Relaxed structures from a DFT study of Ag on Mo's site at the top of the slip by 1/2[11-1] on (112) in Mo (Im-3m)

They can include metastable forms and reference structures, such as a clean host or a free molecule. Learned potentials proposed many of the starting structures, and made any amorphous part.

A guest at one site (AgMo101), relaxed in r2SCAN with the slip held:
102
Lattice="0 -8.9119 0 8.1861 4.4559 0 0.6458 -2.228 22.0509" pbc="T T T"
Mo 0.91 -6.685 0.547
Mo 3.637 -6.683 0.544
Mo 0.91 -2.228 0.545
Mo 3.637 -2.229 0.544
Mo 6.366 -2.228 0.544
Mo 6.368 2.23 0.544
Mo 1.818 -4.456 1.829
Mo 4.55 -4.457 1.834
Mo 7.274 -4.456 1.831
Mo 1.82 -0.001 1.834
Mo 4.547 0.001 1.83
Mo 7.278 0.001 1.832
Mo 2.729 -6.686 3.121
Mo 2.73 -2.227 3.121
Mo 5.458 -2.226 3.12
Mo 8.185 -2.229 3.117
Mo 5.457 2.226 3.121
Mo 8.184 2.23 3.118
Mo 0.907 -8.912 4.405
Mo 0.909 -4.456 4.407
Mo 3.636 -4.455 4.397
Mo 6.371 -4.456 4.421
Mo 3.642 0 4.399
Mo 6.365 -0.001 4.403
Mo 1.819 -6.683 5.693
Mo 4.547 -6.683 5.698
Mo 1.818 -2.229 5.694
Mo 4.548 -2.229 5.699
Mo 7.277 -2.24 5.69
Mo 7.278 2.24 5.691
Mo 2.743 -0.001 6.945
Mo 8.18 0 6.943
Mo 2.728 -4.457 6.956
Mo 5.416 -4.456 6.962
Mo 8.204 -4.455 6.998
Mo 5.473 0 6.969
Mo 6.382 -2.241 8.247
Mo 6.379 2.24 8.244
Mo 3.632 -6.718 8.275
Mo 0.9 -6.637 8.262
Mo 0.905 -2.273 8.259
Mo 3.631 -2.194 8.273
Ag 1.85 -8.912 9.545
Mo 1.81 -4.455 9.51
Mo 4.493 -4.455 9.533
Mo 7.128 -4.462 9.53
Mo 4.713 0.004 9.514
Mo 7.293 0.001 9.553
Mo 1.533 -6.651 11.032
Mo 1.522 -2.261 11.032
Mo 7.033 -2.23 11.037
Mo 7.034 2.23 11.042
Mo 4.293 -6.645 11.055
Mo 4.289 -2.266 11.053
Mo 2.468 -8.91 12.308
Mo 2.469 -4.456 12.331
Mo 5.201 -4.456 12.318
Mo 7.925 -4.456 12.328
Mo 5.171 -0.001 12.284
Mo 7.927 -0.001 12.326
Mo 0.648 -6.681 13.599
Mo 3.375 -6.683 13.605
Mo 6.101 -6.689 13.612
Mo 0.647 -2.231 13.602
Mo 3.374 -2.228 13.603
Mo 6.101 -2.224 13.61
Mo 1.558 -8.912 14.873
Mo 1.556 -4.456 14.879
Mo 4.287 -4.456 14.881
Mo 7.014 -4.454 14.876
Mo 4.282 -0.001 14.864
Mo 7.007 0 14.869
Mo 2.464 -6.684 16.163
Mo 5.194 -6.682 16.164
Mo 2.464 -2.228 16.163
Mo 5.193 -2.229 16.163
Mo 7.923 -2.229 16.165
Mo 7.923 2.228 16.166
Mo 0.646 -8.912 17.449
Mo 3.375 -8.911 17.449
Mo 0.644 -4.455 17.448
Mo 3.375 -4.456 17.451
Mo 6.105 -4.456 17.455
Mo 6.103 -0.001 17.451
Mo 1.555 -6.684 18.739
Mo 4.284 -6.685 18.738
Mo 7.014 -6.684 18.74
Mo 1.555 -2.228 18.738
Mo 4.284 -2.228 18.738
Mo 7.012 -2.227 18.738
Mo 2.464 -8.911 20.024
Mo 2.465 -4.456 20.025
Mo 5.193 -4.457 20.023
Mo 7.924 -4.456 20.025
Mo 5.194 0 20.023
Mo 7.922 0 20.025
Mo 0.645 -6.684 21.308
Mo 3.375 -6.684 21.309
Mo 6.102 -6.684 21.309
Mo 0.646 -2.228 21.313
Mo 3.374 -2.227 21.31
Mo 6.104 -2.228 21.312

A guest at one site (AgMo101), relaxed in r2SCAN with the slip held:
102
Lattice="0 -8.9119 0 8.1861 4.4559 0 0.6458 -2.228 22.0509" pbc="T T T"
Mo 0.912 -6.685 0.545
Mo 3.638 -6.684 0.54
Mo 0.908 -2.228 0.543
Mo 3.639 -2.227 0.545
Mo 6.364 -2.228 0.542
Mo 6.369 2.229 0.545
Mo 1.821 -4.457 1.831
Mo 4.545 -4.458 1.828
Mo 7.277 -4.455 1.828
Mo 1.82 0 1.833
Mo 4.546 0.003 1.829
Mo 7.277 0 1.828
Mo 2.726 -6.684 3.12
Mo 2.729 -2.229 3.115
Mo 5.466 -2.228 3.127
Mo 8.179 -2.227 3.109
Mo 5.455 2.228 3.118
Mo 8.189 2.227 3.122
Mo 0.909 -8.917 4.404
Mo 0.909 -4.45 4.405
Mo 3.641 -4.451 4.4
Mo 6.365 -4.45 4.401
Mo 3.641 -0.006 4.4
Mo 6.364 -0.005 4.401
Mo 1.827 -6.685 5.648
Mo 4.551 -6.684 5.693
Mo 1.824 -2.228 5.692
Mo 4.526 -2.228 5.69
Mo 7.299 -2.228 5.717
Mo 7.26 2.228 5.679
Mo 5.464 -4.45 6.948
Mo 5.464 -0.005 6.949
Mo 2.729 -4.485 6.977
Mo 8.181 -4.492 6.956
Mo 2.728 0.03 6.975
Mo 8.18 0.035 6.953
Mo 3.64 -2.228 8.243
Mo 6.294 -2.228 8.235
Ag 0.886 -6.684 8.334
Mo 3.703 -6.683 8.253
Mo 0.923 -2.228 8.253
Mo 6.382 2.227 8.261
Mo 4.523 -4.449 9.547
Mo 7.251 -4.432 9.497
Mo 4.522 -0.01 9.546
Mo 7.247 -0.026 9.501
Mo 1.876 -8.977 9.578
Mo 1.869 -4.385 9.575
Mo 1.612 -6.679 11.024
Mo 4.258 -2.229 11.031
Mo 6.987 -2.23 11.044
Mo 7.034 2.23 11.019
Mo 4.295 -6.687 11.052
Mo 1.518 -2.229 11.079
Mo 2.463 -8.902 12.317
Mo 2.465 -4.468 12.317
Mo 5.195 -4.463 12.329
Mo 7.921 -4.445 12.315
Mo 5.199 0.007 12.329
Mo 7.92 -0.008 12.315
Mo 0.65 -6.684 13.593
Mo 3.378 -6.685 13.609
Mo 6.109 -6.683 13.605
Mo 0.643 -2.228 13.616
Mo 3.37 -2.228 13.61
Mo 6.096 -2.227 13.597
Mo 1.554 -8.907 14.878
Mo 1.552 -4.459 14.877
Mo 4.286 -4.454 14.879
Mo 7.015 -4.453 14.878
Mo 4.285 -0.001 14.877
Mo 7.013 -0.005 14.88
Mo 2.465 -6.683 16.162
Mo 5.196 -6.685 16.165
Mo 2.465 -2.227 16.164
Mo 5.193 -2.23 16.163
Mo 7.922 -2.227 16.157
Mo 7.921 2.228 16.164
Mo 0.645 -8.912 17.451
Mo 3.375 -8.912 17.453
Mo 0.646 -4.456 17.452
Mo 3.374 -4.457 17.452
Mo 6.103 -4.455 17.452
Mo 6.103 0 17.451
Mo 1.555 -6.684 18.737
Mo 4.284 -6.684 18.738
Mo 7.012 -6.685 18.739
Mo 1.555 -2.228 18.736
Mo 4.285 -2.228 18.738
Mo 7.013 -2.227 18.74
Mo 2.464 -8.911 20.023
Mo 2.465 -4.456 20.024
Mo 5.193 -4.457 20.023
Mo 7.925 -4.455 20.025
Mo 5.193 0 20.027
Mo 7.922 0 20.023
Mo 0.646 -6.684 21.311
Mo 3.374 -6.683 21.307
Mo 6.105 -6.683 21.308
Mo 0.646 -2.227 21.31
Mo 3.373 -2.229 21.307
Mo 6.104 -2.228 21.307

A guest at one site (AgMo101), relaxed in r2SCAN with the slip held:
102
Lattice="0 -8.9119 0 8.1861 4.4559 0 0.6458 -2.228 22.0509" pbc="T T T"
Mo 0.909 -6.685 0.542
Mo 3.64 -6.684 0.546
Mo 0.909 -2.227 0.542
Mo 3.639 -2.228 0.545
Mo 6.366 -2.226 0.541
Mo 6.366 2.227 0.541
Mo 1.818 -4.456 1.833
Mo 4.549 -4.457 1.827
Mo 7.285 -4.456 1.841
Mo 1.814 0.001 1.822
Mo 4.548 0 1.823
Mo 7.273 0 1.833
Mo 2.728 -6.679 3.113
Mo 2.73 -2.233 3.113
Mo 5.462 -2.234 3.114
Mo 8.181 -2.235 3.112
Mo 5.462 2.234 3.114
Mo 8.181 2.235 3.112
Mo 3.651 0 4.347
Mo 0.924 -8.913 4.433
Mo 0.897 -4.455 4.395
Mo 3.646 -4.456 4.401
Mo 6.339 -4.455 4.411
Mo 6.373 0 4.405
Mo 4.546 -6.713 5.709
Mo 1.812 -6.629 5.665
Mo 1.815 -2.281 5.666
Mo 4.544 -2.2 5.707
Mo 7.285 -2.233 5.686
Mo 7.284 2.232 5.686
Mo 8.12 -4.456 6.949
Mo 2.733 -4.455 6.965
Mo 5.446 -4.456 6.971
Ag 2.725 0 6.978
Mo 5.522 -0.001 6.968
Mo 8.198 0 6.978
Mo 0.915 -6.711 8.23
Mo 0.908 -2.201 8.23
Mo 3.643 -6.637 8.289
Mo 3.648 -2.273 8.291
Mo 6.356 -2.229 8.263
Mo 6.359 2.227 8.264
Mo 1.838 -4.454 9.537
Mo 7.288 -4.453 9.54
Mo 4.521 0 9.492
Mo 7.312 -0.001 9.537
Mo 1.773 -8.914 9.579
Mo 4.554 -4.458 9.56
Mo 1.551 -6.693 11.035
Mo 4.294 -6.703 11.041
Mo 1.558 -2.22 11.037
Mo 4.29 -2.211 11.041
Mo 7.008 -2.226 11.044
Mo 7.004 2.23 11.043
Mo 2.46 -8.912 12.333
Mo 2.47 -4.457 12.309
Mo 5.193 -4.455 12.333
Mo 7.923 -4.456 12.32
Mo 5.188 0.002 12.309
Mo 7.926 -0.001 12.315
Mo 0.644 -6.682 13.608
Mo 3.374 -6.684 13.604
Mo 6.104 -6.686 13.61
Mo 0.644 -2.231 13.607
Mo 3.376 -2.226 13.605
Mo 6.103 -2.227 13.608
Mo 1.554 -8.911 14.879
Mo 1.557 -4.455 14.875
Mo 4.286 -4.456 14.879
Mo 7.012 -4.457 14.879
Mo 4.285 -0.001 14.882
Mo 7.01 0 14.874
Mo 2.464 -6.683 16.164
Mo 5.193 -6.684 16.163
Mo 2.463 -2.229 16.164
Mo 5.194 -2.227 16.165
Mo 7.923 -2.228 16.165
Mo 7.924 2.227 16.166
Mo 0.645 -4.457 17.449
Mo 0.645 -8.911 17.453
Mo 3.374 -8.91 17.452
Mo 3.374 -4.456 17.45
Mo 6.104 -4.457 17.451
Mo 6.105 0 17.452
Mo 1.555 -6.684 18.738
Mo 4.285 -6.684 18.738
Mo 7.013 -6.685 18.738
Mo 1.556 -2.227 18.739
Mo 4.284 -2.228 18.737
Mo 7.011 -2.227 18.74
Mo 2.465 -8.913 20.026
Mo 2.465 -4.455 20.023
Mo 5.193 -4.458 20.022
Mo 7.923 -4.456 20.023
Mo 5.192 0.002 20.023
Mo 7.924 0.001 20.024
Mo 0.647 -6.683 21.309
Mo 3.373 -6.684 21.309
Mo 6.104 -6.683 21.311
Mo 0.643 -2.228 21.308
Mo 3.375 -2.229 21.311
Mo 6.105 -2.229 21.307

A guest at one site (AgMo101), relaxed in r2SCAN with the slip held:
102
Lattice="0 -8.9119 0 8.1861 4.4559 0 0.6458 -2.228 22.0509" pbc="T T T"
Ag 0.911 -6.683 0.542
Mo 3.702 -6.684 0.547
Mo 0.909 -2.228 0.544
Mo 3.635 -2.228 0.538
Mo 6.304 -2.229 0.541
Mo 6.37 2.228 0.553
Mo 4.536 -4.458 1.841
Mo 7.281 -4.425 1.817
Mo 4.535 0.001 1.84
Mo 7.282 -0.03 1.818
Mo 1.826 -4.402 1.858
Mo 1.827 -0.055 1.859
Mo 2.708 -6.683 3.092
Mo 2.74 -2.228 3.132
Mo 5.452 -2.228 3.121
Mo 5.486 2.228 3.115
Mo 8.18 2.227 3.127
Mo 8.178 -2.229 3.178
Mo 0.908 -8.918 4.415
Mo 3.643 -4.463 4.413
Mo 6.363 -4.461 4.411
Mo 0.909 -4.45 4.415
Mo 3.644 0.007 4.414
Mo 6.362 0.005 4.411
Mo 1.826 -6.684 5.702
Mo 4.539 -6.684 5.684
Mo 1.821 -2.228 5.692
Mo 4.551 -2.228 5.693
Mo 7.273 -2.228 5.703
Mo 7.276 2.228 5.699
Mo 2.729 -4.457 6.968
Mo 5.457 -4.453 6.969
Mo 8.185 -4.455 6.966
Mo 2.73 0.001 6.97
Mo 5.458 -0.002 6.969
Mo 8.186 -0.001 6.964
Mo 0.91 -6.685 8.253
Mo 3.645 -6.683 8.255
Mo 0.908 -2.228 8.257
Mo 3.634 -2.228 8.256
Mo 6.366 -2.228 8.26
Mo 6.366 2.227 8.25
Mo 1.818 -8.909 9.532
Mo 1.819 -4.458 9.535
Mo 4.546 -4.456 9.534
Mo 7.276 -4.457 9.539
Mo 4.551 -0.003 9.54
Mo 7.276 0.003 9.536
Mo 1.552 -6.683 11.039
Mo 4.279 -6.68 11.038
Mo 1.561 -2.228 11.036
Mo 4.287 -2.231 11.037
Mo 7.009 -2.226 11.039
Mo 7.017 2.224 11.038
Mo 2.466 -8.913 12.312
Mo 2.463 -4.454 12.318
Mo 5.195 -4.456 12.316
Mo 7.924 -4.457 12.316
Mo 5.189 -0.001 12.321
Mo 7.924 0.001 12.317
Mo 0.645 -6.685 13.606
Mo 3.374 -6.682 13.601
Mo 6.104 -6.683 13.602
Mo 0.645 -2.227 13.606
Mo 3.375 -2.231 13.602
Mo 6.104 -2.228 13.603
Mo 1.558 -8.912 14.875
Mo 1.554 -4.456 14.874
Mo 4.286 -4.456 14.877
Mo 7.008 -4.456 14.876
Mo 4.284 0 14.871
Mo 7.012 0 14.874
Mo 2.466 -6.683 16.164
Mo 5.192 -6.686 16.159
Mo 2.466 -2.228 16.163
Mo 5.192 -2.226 16.161
Mo 7.923 -2.23 16.16
Mo 7.923 2.23 16.159
Mo 0.638 -8.912 17.441
Mo 3.375 -8.912 17.442
Mo 3.375 -4.456 17.446
Mo 0.645 -4.455 17.454
Mo 6.112 -4.457 17.461
Mo 6.101 0 17.452
Mo 1.556 -6.679 18.732
Mo 4.29 -6.678 18.733
Mo 7.006 -6.675 18.733
Mo 1.555 -2.234 18.732
Mo 4.29 -2.234 18.734
Mo 7.007 -2.236 18.732
Mo 2.475 -8.912 19.959
Mo 2.473 -4.455 20.017
Mo 5.166 -4.455 20.031
Mo 5.198 0 20.023
Mo 7.909 -0.001 20.014
Mo 7.941 -4.456 20.053
Mo 3.37 -6.714 21.325
Mo 6.115 -6.684 21.302
Mo 0.639 -6.628 21.283
Mo 0.64 -2.282 21.283
Mo 3.368 -2.198 21.325
Mo 6.114 -2.229 21.304

A guest at one site (AgMo101), relaxed in r2SCAN with the slip held:
102
Lattice="0 -8.9119 0 8.1861 4.4559 0 0.6458 -2.228 22.0509" pbc="T T T"
Mo 6.371 -2.197 0.53
Mo 6.372 2.197 0.53
Mo 0.917 -6.74 0.572
Mo 3.626 -6.683 0.553
Mo 0.916 -2.173 0.571
Mo 3.626 -2.229 0.554
Mo 1.801 -4.455 1.804
Mo 4.576 -4.456 1.827
Mo 7.27 -4.457 1.839
Mo 1.831 0.001 1.843
Mo 4.543 0 1.835
Mo 7.266 -0.001 1.892
Mo 2.735 -6.676 3.126
Mo 2.735 -2.236 3.126
Mo 5.453 -2.235 3.125
Mo 8.184 -2.234 3.126
Mo 5.452 2.234 3.124
Mo 8.186 2.235 3.126
Mo 0.912 -8.913 4.405
Mo 0.915 -4.456 4.417
Mo 3.629 -4.455 4.397
Mo 6.366 -4.456 4.412
Mo 3.641 0 4.406
Mo 6.367 0.001 4.416
Mo 1.819 -6.682 5.697
Mo 4.549 -6.686 5.698
Mo 1.819 -2.229 5.697
Mo 4.549 -2.226 5.698
Mo 7.276 -2.229 5.694
Mo 7.276 2.228 5.694
Mo 2.733 -4.457 6.965
Mo 5.456 -4.455 6.963
Mo 8.187 -4.456 6.967
Mo 2.729 0.001 6.967
Mo 5.458 0 6.97
Mo 8.182 0 6.966
Mo 0.909 -6.684 8.252
Mo 3.639 -6.682 8.256
Mo 0.912 -2.229 8.253
Mo 3.636 -2.23 8.257
Mo 6.367 -2.23 8.26
Mo 6.367 2.232 8.259
Mo 1.822 -8.911 9.532
Mo 1.816 -4.457 9.533
Mo 4.542 -4.456 9.535
Mo 7.277 -4.459 9.534
Mo 4.551 0.001 9.531
Mo 7.28 0.002 9.536
Mo 1.552 -6.685 11.035
Mo 4.281 -6.685 11.039
Mo 1.555 -2.225 11.037
Mo 4.29 -2.228 11.035
Mo 7.016 -2.227 11.037
Mo 7.01 2.227 11.039
Mo 2.465 -8.916 12.312
Mo 2.465 -4.454 12.31
Mo 5.196 -4.454 12.314
Mo 7.92 -4.455 12.318
Mo 5.193 -0.002 12.314
Mo 7.923 0 12.318
Mo 0.649 -6.684 13.604
Mo 3.374 -6.684 13.6
Mo 6.103 -6.685 13.603
Mo 0.645 -2.228 13.603
Mo 3.376 -2.229 13.607
Mo 6.099 -2.227 13.605
Mo 1.556 -8.912 14.876
Mo 1.556 -4.455 14.876
Mo 4.283 -4.458 14.872
Mo 7.013 -4.455 14.873
Mo 4.283 0.002 14.873
Mo 7.013 -0.002 14.874
Mo 2.465 -6.685 16.154
Mo 5.191 -6.683 16.164
Mo 2.466 -2.228 16.158
Mo 5.203 -2.229 16.173
Mo 7.917 -2.228 16.154
Mo 7.92 2.229 16.165
Mo 0.646 -8.919 17.444
Mo 3.38 -8.918 17.447
Mo 0.647 -4.45 17.444
Mo 3.379 -4.449 17.445
Mo 6.097 -4.448 17.444
Mo 6.097 -0.008 17.444
Mo 1.566 -6.683 18.678
Mo 4.289 -6.684 18.736
Mo 7.001 -6.685 18.728
Mo 1.562 -2.227 18.731
Mo 4.255 -2.228 18.744
Mo 7.031 -2.228 18.766
Mo 2.459 -8.881 20.04
Mo 2.461 -4.487 20.04
Mo 5.205 -4.455 20.016
Mo 7.916 -4.511 19.999
Mo 5.205 -0.001 20.018
Mo 7.915 0.056 19.998
Ag 0.646 -6.684 21.311
Mo 3.438 -6.683 21.313
Mo 6.105 -6.684 21.319
Mo 0.646 -2.228 21.311
Mo 3.373 -2.228 21.302
Mo 6.04 -2.228 21.308
